Relaxed point defects in TiB2O5 (P21/c)

Each is one defect in a periodic cell, named by the atoms that it adds and removes. Nearby atoms may have rearranged, and its site needn't be the most stable one. Unless it was free, the lattice is the bulk crystal's, which may come from another functional.

Ti in place of one O atom (B32O79Ti17, charge +4, atomic moments summing to 1.8 μB), loosely relaxed in r2SCAN:
128
Lattice="8.519 -6.7753 0.0764 -8.519 -6.7753 -0.0764 0.0436 -6.7753 -8.7936" pbc="T T T"
O 0.985 -17.603 -8.551
O -3.261 -10.775 -8.558
O 0.983 -10.842 -8.518
O 5.269 -10.772 -8.442
O -2.732 -15.1 -8.286
O 1.484 -15.062 -8.282
O 1.469 -8.313 -8.257
O 5.771 -15.035 -8.228
B -6.483 -11.735 -8.206
B -2.171 -11.683 -8.186
B 2.059 -11.728 -8.088
B 6.327 -11.691 -8.08
O -2.804 -12.839 -7.561
O -7.116 -12.835 -7.492
Ti -4.123 -9.367 -7.479
Ti -0.063 -16.184 -7.359
O 1.46 -12.86 -7.353
O 5.639 -12.802 -7.395
O -5.126 -14.194 -7.293
B -2.207 -14.15 -7.349
Ti 0.086 -9.481 -7.269
B 1.955 -7.392 -7.276
O -1.228 -17.967 -7.173
O -0.795 -14.177 -7.207
B 2.02 -14.207 -7.25
B 6.251 -14.092 -7.22
O -1.235 -11.195 -7.176
Ti 4.302 -9.476 -7.245
O -0.859 -7.309 -7.174
O 3.436 -14.271 -7.146
O -5.562 -11.172 -7.134
O 3.035 -11.193 -7.118
B -6.349 -10.54 -6.183
O -2.915 -14.554 -6.079
Ti -4.178 -13.021 -6.13
O -2.978 -7.815 -6.086
O 0.862 -17.465 -6.003
O 1.355 -14.704 -6.009
O -3.346 -10.765 -5.964
O 0.929 -10.721 -5.999
O 1.276 -7.853 -6.039
Ti 0.089 -12.894 -5.851
B -1.872 -10.773 -5.934
B 2.353 -10.735 -5.874
O 5.167 -10.749 -5.939
Ti -0.011 -6.071 -5.916
O -1.356 -16.205 -5.756
Ti 4.282 -12.838 -5.828
B 6.586 -10.75 -5.849
O -1.351 -9.445 -5.776
O 2.948 -9.425 -5.691
O -5.59 -9.627 -5.455
B -1.974 -15.075 -5.066
B -2.036 -8.344 -5.101
O -1.353 -11.711 -4.963
B 2.267 -8.299 -5.037
B 2.24 -15.081 -4.915
O 2.832 -11.699 -4.905
O 7.096 -11.702 -4.887
O -0.908 -14.191 -4.655
O -0.983 -7.456 -4.651
O 3.316 -7.342 -4.673
O 3.333 -14.203 -4.587
O 0.972 -6.119 -4.258
O 0.991 -12.929 -4.152
O -3.35 -12.742 -4.238
Ti -4.39 -10.897 -4.228
O -3.29 -6.113 -4.191
O -2.87 -8.704 -3.949
B -2.102 -12.043 -3.798
O -7.066 -8.59 -3.831
O 1.509 -8.613 -3.837
O 5.721 -8.57 -3.81
B -2.194 -5.221 -3.775
B 2.04 -12.01 -3.731
B 1.508 -5.439 -3.173
O -2.767 -10.879 -3.095
O 1.363 -10.895 -3.063
O 5.684 -10.865 -3.007
Ti -0.074 -7.61 -3.005
O 1.162 -4.085 -3.034
Ti -0.014 -14.243 -2.888
O -5.203 -9.749 -2.854
B -6.655 -9.607 -2.902
B 1.977 -9.594 -2.874
B -2.256 -9.513 -2.905
Ti 4.264 -7.479 -2.923
Ti -4.224 -7.351 -2.936
O -1.243 -12.558 -2.786
O 3.402 -9.616 -2.755
O -0.849 -9.483 -2.841
B 6.225 -9.532 -2.828
O -1.244 -5.767 -2.803
O 2.984 -5.61 -2.841
O 3.011 -12.485 -2.712
O 7.639 -9.475 -2.695
O 1.011 -6.13 -1.885
O -2.971 -9.103 -1.687
O -3.346 -6.167 -1.658
O 0.893 -12.939 -1.586
O 1.297 -9.165 -1.627
O 5.529 -9.114 -1.586
B -1.908 -6.176 -1.556
O 5.13 -6.22 -1.633
O 1.288 -2.383 -1.576
B -1.973 -12.966 -1.54
Ti 4.28 -10.852 -1.476
B -6.205 -6.187 -1.549
B 2.417 -6.195 -1.479
Ti 0.067 -10.9 -1.448
Ti -4.239 -10.848 -1.357
O -5.624 -7.517 -1.427
O 2.919 -7.511 -1.388
Ti -0.082 -3.962 -1.395
O -1.323 -7.486 -1.347
O 7.163 -7.481 -1.257
B -6.272 -8.626 -0.692
B -2.009 -8.611 -0.683
O -1.501 -11.993 -0.58
B 2.23 -8.629 -0.646
B 6.509 -8.593 -0.607
O -1.442 -5.203 -0.583
O -5.69 -5.264 -0.548
O 2.815 -5.299 -0.468
O -5.202 -9.515 -0.264
O -0.942 -9.525 -0.283
O 3.319 -9.502 -0.202
O -0.962 -2.716 -0.225

Ti in place of one O atom (B32O79Ti17, charge +6), loosely relaxed in r2SCAN:
128
Lattice="8.519 -6.7753 0.0764 -8.519 -6.7753 -0.0764 0.0436 -6.7753 -8.7936" pbc="T T T"
Ti -4.12 -13.151 -8.762
O -3.414 -11.195 -8.715
O 0.903 -17.549 -8.649
O 1.01 -10.764 -8.526
O 5.278 -10.793 -8.485
B 1.624 -18.626 -8.4
O -2.873 -14.891 -8.384
O 1.48 -15.091 -8.211
O 5.805 -15.076 -8.197
B -2.097 -11.672 -8.211
O 1.535 -8.289 -8.193
B 2.046 -11.699 -8.127
B 6.358 -11.7 -8.076
O -7.182 -12.75 -7.524
O 1.372 -12.811 -7.463
O -2.758 -12.826 -7.4
O 5.681 -12.807 -7.404
Ti -0.046 -16.161 -7.329
B 1.955 -14.111 -7.26
O -5.123 -13.854 -7.268
Ti 4.294 -9.666 -7.256
Ti 0.029 -9.462 -7.315
Ti -4.203 -9.141 -7.264
B 1.937 -7.294 -7.251
B -2.212 -14.193 -7.243
O -0.83 -14.234 -7.201
B 6.298 -14.095 -7.224
O -1.283 -11.081 -7.219
O -0.814 -7.332 -7.166
O -1.216 -17.962 -7.148
O 3.404 -14.11 -7.129
O 3.025 -11.241 -7.098
O -3.412 -10.527 -6.202
O -7.604 -10.747 -6.101
O -2.951 -7.78 -6.073
O -2.951 -14.62 -6.045
O 1.286 -14.52 -6.004
O 0.886 -10.783 -5.983
B -1.989 -10.663 -5.98
O 1.348 -7.7 -6.002
B 2.304 -10.753 -5.863
O 5.177 -10.791 -5.939
Ti 0.073 -12.808 -5.825
Ti 4.317 -12.792 -5.821
B 6.618 -10.756 -5.829
O -5.663 -9.436 -5.844
O 2.885 -9.413 -5.774
Ti -0.035 -6.073 -5.809
O -1.331 -16.217 -5.724
B -6.348 -10.627 -5.691
O -1.312 -9.41 -5.736
Ti -4.19 -12.983 -5.606
B -1.958 -8.299 -5.075
B -1.978 -15.106 -5.022
B 2.214 -15.041 -5.031
O -5.683 -11.67 -5.028
O -1.567 -11.697 -5.029
B 2.241 -8.32 -5.041
O 2.842 -11.653 -4.864
O 7.086 -11.691 -4.843
O -0.936 -14.172 -4.627
O 3.337 -14.207 -4.637
O -0.92 -7.388 -4.638
O 3.352 -7.446 -4.58
O -3.291 -6.144 -4.174
O -3.254 -12.957 -4.056
O 0.956 -12.863 -4.143
O 0.988 -6.113 -4.121
O -7.052 -8.611 -3.925
O -2.77 -8.638 -3.918
O 1.448 -8.644 -3.881
B -2.195 -11.968 -3.752
O 5.745 -8.642 -3.77
B -2.221 -5.249 -3.75
B 2.045 -11.996 -3.71
B 2.05 -5.242 -3.698
O -2.92 -10.886 -3.096
Ti -4.227 -7.595 -3.09
O 1.416 -10.887 -2.964
O 5.634 -10.902 -2.965
O 1.444 -4.09 -3.023
Ti -0.006 -14.272 -2.923
B -2.318 -9.586 -2.921
B -6.519 -9.533 -2.936
O -5.099 -9.503 -2.855
B 1.921 -9.537 -2.859
Ti 0.085 -7.438 -2.912
O -1.222 -12.438 -2.762
O -0.895 -9.609 -2.808
B 6.263 -9.593 -2.819
O -1.239 -5.731 -2.777
O -0.845 -2.814 -2.773
O 3 -12.572 -2.72
O 3.371 -9.484 -2.745
Ti 4.307 -7.484 -2.734
O 3.034 -5.757 -2.729
O -2.989 -9.116 -1.687
O 0.912 -13.091 -1.607
Ti -0.111 -10.806 -1.581
Ti 4.213 -10.658 -1.552
O 1.252 -9.06 -1.633
O 5.541 -9.14 -1.556
B -6.235 -6.266 -1.64
O -3.302 -6.334 -1.633
O 0.914 -6.185 -1.615
O 1.339 -2.308 -1.609
B -1.929 -12.939 -1.522
Ti -4.264 -10.864 -1.513
B -1.811 -6.201 -1.549
B 2.326 -6.185 -1.473
O 5.162 -6.184 -1.522
Ti 0.071 -4.045 -1.477
O -1.294 -7.518 -1.389
O 7.15 -7.492 -1.32
O -5.489 -7.477 -1.216
O 2.921 -7.496 -1.25
B -2.027 -8.583 -0.712
B -6.262 -8.659 -0.641
B 2.216 -8.614 -0.59
B 6.548 -8.606 -0.591
O -1.433 -12.003 -0.545
O -5.774 -5.285 -0.51
O -1.362 -5.266 -0.547
O 2.806 -5.217 -0.514
O -5.192 -9.556 -0.257
O -0.916 -2.723 -0.269
O -1.041 -9.487 -0.213
O 3.308 -9.527 -0.118

Ti in place of one O atom (B32O79Ti17, charge +3, atomic moments summing to 0.9 μB), loosely relaxed in r2SCAN:
128
Lattice="8.519 -6.7753 0.0764 -8.519 -6.7753 -0.0764 0.0436 -6.7753 -8.7936" pbc="T T T"
O -3.264 -10.778 -8.58
O 0.992 -17.593 -8.542
O 0.98 -10.848 -8.518
O 5.277 -10.758 -8.418
O -2.735 -15.08 -8.288
O 1.497 -15.053 -8.294
O 1.469 -8.323 -8.257
O 5.767 -15.019 -8.233
B -6.471 -11.735 -8.222
B -2.186 -11.681 -8.19
B 2.056 -11.731 -8.077
B 6.335 -11.681 -8.07
O -7.112 -12.842 -7.516
O -2.819 -12.821 -7.546
Ti -4.153 -9.377 -7.461
O 5.651 -12.793 -7.389
Ti -0.018 -16.198 -7.339
O -5.13 -14.198 -7.289
B 2.023 -14.205 -7.251
B -2.229 -14.133 -7.331
O 1.451 -12.86 -7.338
Ti 0.082 -9.471 -7.274
B 1.962 -7.394 -7.283
O -1.212 -17.966 -7.164
O -0.807 -14.155 -7.197
B 6.256 -14.093 -7.224
O -5.529 -11.194 -7.183
O -1.243 -11.178 -7.184
Ti 4.307 -9.445 -7.231
O -0.853 -7.306 -7.173
O 3.435 -14.239 -7.139
O 3.034 -11.192 -7.113
O -2.929 -14.555 -6.077
Ti -4.24 -12.944 -6.117
B -6.281 -10.678 -6.116
O -2.968 -7.802 -6.08
O 1.352 -14.742 -6.025
O -7.618 -10.79 -6.044
O -3.338 -10.741 -5.96
O 0.926 -10.713 -6.004
O 1.277 -7.841 -6.038
Ti 0.069 -12.897 -5.858
B -1.867 -10.759 -5.936
B 2.35 -10.733 -5.876
O 5.178 -10.732 -5.933
Ti 0.016 -6.062 -5.912
O -1.333 -16.203 -5.752
Ti 4.281 -12.84 -5.835
B 6.595 -10.744 -5.843
O -1.343 -9.436 -5.766
O 2.942 -9.425 -5.688
O -5.569 -9.641 -5.473
B -1.985 -15.07 -5.078
B -2.031 -8.332 -5.094
O -1.356 -11.708 -4.97
B 2.259 -8.304 -5.033
B 2.243 -15.104 -4.929
O 2.826 -11.699 -4.906
O 7.098 -11.702 -4.882
O -0.915 -14.186 -4.659
O 3.331 -14.216 -4.601
O -0.98 -7.45 -4.643
O 3.301 -7.356 -4.644
O -3.362 -12.728 -4.251
Ti -4.391 -10.86 -4.276
O 0.985 -12.936 -4.162
O -3.294 -6.108 -4.189
O 0.965 -6.148 -4.222
O -2.865 -8.692 -3.938
O 1.483 -8.635 -3.85
B -2.117 -12.044 -3.808
O -7.064 -8.604 -3.841
O 5.724 -8.566 -3.813
B -2.197 -5.216 -3.773
B 2.034 -12.02 -3.738
B 1.518 -5.44 -3.161
O -2.787 -10.878 -3.128
O 1.363 -10.905 -3.056
O 5.685 -10.859 -3.008
Ti -0.069 -7.605 -3.003
Ti 4.246 -7.47 -2.951
O 1.159 -4.089 -3.041
Ti -0.021 -14.242 -2.895
O -5.199 -9.759 -2.872
B -6.65 -9.616 -2.907
B 1.973 -9.597 -2.882
B -2.262 -9.522 -2.9
Ti -4.229 -7.351 -2.944
O -1.253 -12.552 -2.791
O 3.396 -9.606 -2.777
O -0.855 -9.505 -2.832
B 6.225 -9.523 -2.828
O -1.246 -5.762 -2.798
O 2.99 -5.603 -2.816
O 3.001 -12.507 -2.728
O 7.641 -9.466 -2.695
O 1.012 -6.125 -1.866
O -2.962 -9.126 -1.673
O -3.346 -6.175 -1.663
O 0.886 -12.955 -1.595
O 1.292 -9.158 -1.637
O 5.53 -9.107 -1.59
B -6.211 -6.199 -1.563
B -1.912 -6.179 -1.555
O 5.126 -6.186 -1.621
O 1.298 -2.393 -1.577
B -1.98 -12.952 -1.54
Ti 4.274 -10.834 -1.47
B 2.423 -6.195 -1.47
Ti 0.064 -10.884 -1.447
O -5.623 -7.524 -1.426
O -1.324 -7.49 -1.354
O 2.923 -7.512 -1.398
Ti -0.083 -3.963 -1.393
Ti -4.236 -10.876 -1.333
O 7.154 -7.47 -1.262
B -6.264 -8.637 -0.69
B -2.003 -8.611 -0.672
B 2.241 -8.632 -0.659
O -1.495 -11.978 -0.579
B 6.497 -8.582 -0.603
O -5.7 -5.265 -0.575
O -1.442 -5.211 -0.578
O 2.816 -5.318 -0.442
O -5.196 -9.517 -0.255
O -0.929 -9.513 -0.261
O 3.316 -9.514 -0.239
O -0.961 -2.708 -0.232

Ti in place of one O atom (B32O79Ti17, charge +5, atomic moments summing to 0.9 μB), loosely relaxed in r2SCAN:
128
Lattice="8.519 -6.7753 0.0764 -8.519 -6.7753 -0.0764 0.0436 -6.7753 -8.7936" pbc="T T T"
Ti -4.161 -13.172 -8.72
O 0.889 -17.572 -8.636
O -3.391 -11.075 -8.649
O 1.01 -10.77 -8.523
O 5.27 -10.778 -8.486
B 1.631 -18.637 -8.388
O -2.865 -14.889 -8.387
O 1.483 -15.094 -8.213
O 5.812 -15.077 -8.196
B -2.105 -11.654 -8.195
O 1.505 -8.291 -8.206
B 2.053 -11.702 -8.125
B 6.344 -11.686 -8.082
O -7.132 -12.758 -7.488
O 1.384 -12.816 -7.46
O -2.738 -12.821 -7.397
O 5.676 -12.804 -7.41
Ti -0.05 -16.159 -7.331
B -2.202 -14.189 -7.251
B 1.972 -14.12 -7.263
O -5.118 -14.003 -7.255
Ti 0.033 -9.467 -7.304
Ti -4.172 -9.211 -7.298
O -1.225 -17.951 -7.159
O -0.817 -14.237 -7.207
B 6.296 -14.089 -7.223
O -1.266 -11.087 -7.202
Ti 4.288 -9.623 -7.238
O -0.814 -7.314 -7.166
B 1.94 -7.336 -7.238
O 3.416 -14.123 -7.14
O 3.029 -11.239 -7.096
O -3.396 -10.554 -6.153
O -2.947 -14.633 -6.064
O -7.612 -10.74 -6.106
O -2.945 -7.779 -6.075
O 1.299 -14.524 -6.006
O 0.893 -10.788 -5.982
B -1.971 -10.672 -5.957
O 1.337 -7.735 -5.993
B 2.311 -10.761 -5.859
O 5.177 -10.78 -5.941
O -5.654 -9.445 -5.86
Ti 0.072 -12.813 -5.825
Ti 4.316 -12.808 -5.833
B 6.613 -10.751 -5.838
O 2.889 -9.427 -5.752
Ti -0.034 -6.08 -5.805
O -1.323 -16.219 -5.72
Ti -4.199 -12.932 -5.695
B -6.355 -10.623 -5.695
O -1.308 -9.404 -5.734
B -1.962 -8.294 -5.072
B -1.984 -15.099 -5.037
B 2.229 -15.047 -5.036
O -5.704 -11.665 -5.028
O -1.531 -11.684 -5.005
B 2.259 -8.316 -5.011
O 2.84 -11.671 -4.866
O 7.084 -11.697 -4.859
O -0.933 -14.17 -4.643
O 3.349 -14.216 -4.639
O 3.349 -7.452 -4.56
O -0.923 -7.387 -4.63
O -3.289 -6.141 -4.173
O -3.255 -12.946 -4.084
O 0.954 -12.873 -4.142
O 0.983 -6.119 -4.119
O 1.448 -8.65 -3.862
O -7.045 -8.615 -3.93
O -2.774 -8.635 -3.918
B -2.212 -11.982 -3.759
O 5.753 -8.629 -3.779
B -2.22 -5.239 -3.759
B 2.041 -12.006 -3.71
B 2.047 -5.242 -3.7
O -2.916 -10.882 -3.089
Ti -4.222 -7.57 -3.075
O 1.408 -10.898 -2.969
O 5.643 -10.883 -2.998
O 1.432 -4.092 -3.025
Ti -0.021 -14.27 -2.931
B -2.323 -9.581 -2.921
B -6.518 -9.537 -2.939
O -5.101 -9.508 -2.852
Ti 0.075 -7.439 -2.903
O -1.229 -12.446 -2.762
O -0.898 -9.599 -2.804
B 1.93 -9.552 -2.85
B 6.269 -9.579 -2.832
Ti 4.301 -7.465 -2.801
O -1.24 -5.708 -2.775
O 2.987 -12.59 -2.725
O 7.68 -9.574 -2.703
O 3.374 -9.515 -2.737
O 3.026 -5.746 -2.729
O -2.999 -9.102 -1.689
O 0.903 -13.095 -1.606
Ti -0.115 -10.807 -1.583
O 1.252 -9.08 -1.624
O 5.558 -9.145 -1.56
B -6.242 -6.271 -1.637
O -3.324 -6.237 -1.625
O 0.91 -6.187 -1.611
O 1.334 -2.316 -1.613
B -1.945 -12.934 -1.527
Ti -4.253 -10.873 -1.509
Ti 4.262 -10.674 -1.536
B -1.842 -6.167 -1.548
B 2.328 -6.191 -1.475
O 5.151 -6.166 -1.529
Ti 0.066 -4.046 -1.477
O -1.326 -7.493 -1.4
O 2.917 -7.502 -1.267
O 7.144 -7.485 -1.315
O -5.502 -7.485 -1.223
B -2.035 -8.57 -0.715
O -1.445 -11.994 -0.551
B -6.269 -8.662 -0.645
B 2.221 -8.618 -0.595
B 6.552 -8.606 -0.594
O -5.784 -5.29 -0.509
O -1.376 -5.241 -0.543
O 2.807 -5.222 -0.512
O -0.909 -2.719 -0.265
O -5.204 -9.554 -0.246
O -1.035 -9.471 -0.225
O 3.299 -9.534 -0.127

Ti in place of one B atom (B31O80Ti17, charge +1), loosely relaxed in r2SCAN:
128
Lattice="8.519 -6.7753 0.0764 -8.519 -6.7753 -0.0764 0.0436 -6.7753 -8.7936" pbc="T T T"
O 0.635 -17.476 -8.725
O -3.237 -10.763 -8.551
O 0.995 -10.813 -8.55
O 5.232 -10.782 -8.518
O -2.863 -15.003 -8.323
O 1.448 -15.059 -8.247
O 5.758 -15.045 -8.233
Ti -6.426 -11.461 -8.173
O 1.514 -8.321 -8.25
B -2.185 -11.672 -8.13
B 2.054 -11.718 -8.124
B 6.306 -11.666 -8.101
Ti -0.095 -16.107 -7.383
O -7.193 -12.919 -7.363
O -2.842 -12.778 -7.414
O 1.384 -12.82 -7.423
O 5.676 -12.792 -7.386
B -2.309 -14.116 -7.315
B 1.985 -14.133 -7.254
Ti 0.078 -9.468 -7.303
Ti 4.295 -9.473 -7.274
O -1.251 -17.896 -7.205
O -0.876 -14.167 -7.228
O -5.135 -14.13 -7.192
O 3.407 -14.103 -7.151
B 6.254 -14.109 -7.244
O -1.191 -11.181 -7.15
Ti -4.078 -9.417 -7.232
B 1.973 -7.438 -7.21
O -0.851 -7.348 -7.186
O 3.031 -11.207 -7.136
O -5.104 -11.267 -6.916
O 1.124 -17.415 -6.299
O -2.97 -14.598 -6.073
O -2.947 -7.835 -6.098
O 1.312 -14.584 -6.017
O 0.931 -10.738 -6.015
O 5.185 -10.714 -5.974
O -3.21 -10.566 -5.968
O 1.279 -7.939 -5.996
Ti -4.26 -12.894 -5.858
Ti 0.03 -12.854 -5.867
Ti 4.266 -12.839 -5.859
B 2.345 -10.756 -5.898
B -6.046 -10.694 -5.864
B -1.822 -10.694 -5.892
B 6.607 -10.727 -5.874
Ti -0.021 -6.196 -5.821
O -1.315 -16.194 -5.735
O 2.961 -9.462 -5.692
O -5.502 -9.392 -5.722
O -1.219 -9.395 -5.726
B -1.997 -15.068 -5.07
B -1.981 -8.319 -5.083
B 2.28 -15.072 -5.019
B 2.275 -8.371 -4.998
O -5.733 -11.671 -4.873
O -1.401 -11.669 -4.921
O 2.816 -11.712 -4.931
O 7.126 -11.685 -4.908
O -0.94 -14.169 -4.67
O 3.359 -14.173 -4.638
O -0.964 -7.402 -4.62
O 3.327 -7.434 -4.599
O -3.289 -12.892 -4.184
O 0.938 -12.918 -4.181
O -3.251 -6.119 -4.217
O 0.958 -6.181 -4.126
O -2.829 -8.647 -3.955
O -7.023 -8.651 -3.923
B -2.217 -11.997 -3.768
B 2.014 -12.045 -3.768
O 1.508 -8.668 -3.813
O 5.738 -8.597 -3.802
B -2.182 -5.215 -3.798
B 1.996 -5.273 -3.666
O 5.672 -10.861 -3.055
O -2.873 -10.889 -3.045
O 1.363 -10.935 -3.035
Ti -4.214 -7.446 -3.015
O 1.323 -4.158 -2.989
Ti 0.025 -14.27 -2.911
O 2.971 -12.636 -2.852
B -6.57 -9.618 -2.936
B -2.363 -9.544 -2.943
Ti 0.037 -7.484 -2.871
Ti 4.278 -7.482 -2.854
O -1.25 -12.502 -2.765
O -5.161 -9.69 -2.83
B 1.971 -9.633 -2.837
O -0.926 -9.508 -2.844
B 6.247 -9.549 -2.845
O -1.222 -5.677 -2.773
O 3.391 -9.666 -2.691
O 7.66 -9.544 -2.714
O 2.973 -5.812 -2.695
O -3.077 -9.048 -1.733
B -6.165 -6.295 -1.687
O -3.369 -6.095 -1.696
O 0.94 -13.111 -1.635
Ti -0.188 -10.788 -1.624
O 1.248 -9.135 -1.634
O 5.544 -9.135 -1.588
O 0.899 -6.317 -1.58
O 5.141 -6.234 -1.592
B -1.949 -6.126 -1.557
O 1.277 -2.357 -1.627
B -1.962 -12.976 -1.538
Ti -4.306 -10.87 -1.519
Ti 4.376 -10.878 -1.479
Ti -0.019 -4.057 -1.453
O -5.545 -7.564 -1.419
O -1.434 -7.453 -1.407
B 2.32 -6.278 -1.45
O 2.942 -7.587 -1.252
O 7.161 -7.5 -1.287
O -5.57 -5.294 -0.8
B -6.258 -8.646 -0.719
B -2.138 -8.541 -0.721
O -1.5 -12.007 -0.573
B 2.21 -8.677 -0.592
B 6.515 -8.615 -0.596
O 2.791 -5.293 -0.498
O -1.458 -5.218 -0.539
O -5.227 -9.564 -0.293
O -1.107 -9.442 -0.331
O -0.941 -2.729 -0.245
O 3.15 -9.681 -0.067

B in place of one O atom (B33O79Ti16, charge +1), loosely relaxed in r2SCAN:
128
Lattice="8.519 -6.7753 0.0764 -8.519 -6.7753 -0.0764 0.0436 -6.7753 -8.7936" pbc="T T T"
O -3.284 -10.759 -8.563
O 0.962 -10.827 -8.557
O 5.28 -10.821 -8.516
O 0.94 -17.76 -8.331
O 1.477 -14.998 -8.27
O -2.594 -15.143 -8.188
O 5.755 -15.023 -8.216
B -6.374 -11.821 -8.216
B -2.233 -11.675 -8.17
O 1.547 -8.427 -8.217
B 2.06 -11.677 -8.135
B 6.32 -11.691 -8.118
Ti -0.244 -15.747 -7.454
O -6.965 -12.978 -7.539
O -2.942 -12.802 -7.54
O 1.441 -12.776 -7.414
Ti -4.225 -9.447 -7.357
B 2.008 -14.092 -7.256
B -2.293 -14.041 -7.266
O 5.813 -12.764 -7.299
Ti 0.007 -9.492 -7.325
B 2.092 -7.507 -7.257
O -1.101 -17.716 -7.163
O -5.016 -14.304 -7.216
B 6.305 -14.141 -7.215
O -5.476 -11.26 -7.209
O -1.275 -11.193 -7.16
Ti 4.292 -9.491 -7.244
O -0.791 -7.446 -7.197
O 3.436 -14.129 -7.14
O -0.868 -13.907 -7.123
O 3.022 -11.128 -7.144
B 0.4 -17.777 -6.971
B -6.24 -10.795 -6.051
O -2.936 -7.81 -6.064
O -2.917 -14.47 -6.007
O 1.29 -14.504 -6.019
O 0.918 -10.758 -5.977
O -3.388 -10.738 -6.017
O 5.253 -10.637 -5.997
O 1.375 -7.907 -5.999
Ti -4.226 -12.856 -5.882
B 2.349 -10.764 -5.87
B -1.962 -10.743 -5.916
O -5.758 -9.471 -5.865
Ti 0.156 -6.303 -5.87
Ti 4.318 -12.908 -5.802
Ti 0.091 -12.735 -5.819
B 6.659 -10.631 -5.779
O -1.354 -9.443 -5.753
O -1.292 -16.096 -5.638
O 2.972 -9.494 -5.594
B 2.211 -15.097 -5.04
B -1.981 -14.997 -4.992
O -5.843 -11.718 -5.034
B 2.31 -8.366 -4.961
B -1.999 -8.335 -5.049
O 2.836 -11.772 -4.942
O -1.46 -11.667 -4.924
O 7.119 -11.658 -4.894
O 3.355 -14.27 -4.623
O -0.925 -14.107 -4.577
O -0.936 -7.464 -4.6
O 3.349 -7.412 -4.589
O -3.323 -12.862 -4.161
O -3.273 -6.135 -4.2
O 0.975 -12.913 -4.119
O 0.965 -6.197 -4.094
O -2.807 -8.651 -3.892
O -7.07 -8.637 -3.93
O 1.518 -8.636 -3.77
O 5.732 -8.566 -3.756
B -2.191 -5.212 -3.804
B -2.237 -11.982 -3.746
B 2.061 -12.048 -3.736
B 1.987 -5.245 -3.716
O 1.402 -10.92 -3.066
O 1.327 -4.123 -3.067
O -2.906 -10.881 -3.045
O 5.647 -10.873 -3.033
B -6.572 -9.594 -2.956
Ti -4.249 -7.497 -2.953
Ti 0.008 -14.252 -2.905
B -2.315 -9.577 -2.904
Ti 0.008 -7.462 -2.917
Ti 4.275 -7.446 -2.852
O 3.004 -12.575 -2.757
O -5.152 -9.613 -2.849
O -0.885 -9.627 -2.825
B 1.994 -9.624 -2.825
B 6.23 -9.562 -2.818
O -1.256 -5.72 -2.781
O -1.258 -12.46 -2.735
O 3.411 -9.64 -2.708
O 7.645 -9.569 -2.699
O 2.991 -5.71 -2.732
O -3.006 -9.082 -1.669
O -3.382 -6.187 -1.668
O 0.891 -12.989 -1.606
Ti -0.036 -10.884 -1.563
O 1.31 -9.255 -1.563
O 5.535 -9.145 -1.566
B -6.208 -6.215 -1.588
B -1.966 -6.165 -1.552
O 0.875 -6.188 -1.588
O 1.282 -2.381 -1.626
B -1.947 -12.968 -1.514
Ti -4.283 -10.866 -1.527
Ti 4.308 -10.857 -1.455
B 2.291 -6.187 -1.493
O 5.151 -6.197 -1.549
Ti -0.013 -4.091 -1.482
O -5.62 -7.523 -1.378
O -1.367 -7.476 -1.362
O 2.87 -7.519 -1.361
O 7.151 -7.506 -1.298
B -6.258 -8.675 -0.714
B -2.006 -8.615 -0.715
B 2.237 -8.629 -0.608
B 6.497 -8.615 -0.583
O -5.715 -5.222 -0.642
O -1.498 -5.21 -0.566
O -1.419 -12.051 -0.505
O 2.805 -5.253 -0.507
O -0.926 -9.534 -0.407
O -5.162 -9.549 -0.326
O 3.302 -9.498 -0.156
O -0.955 -2.735 -0.237
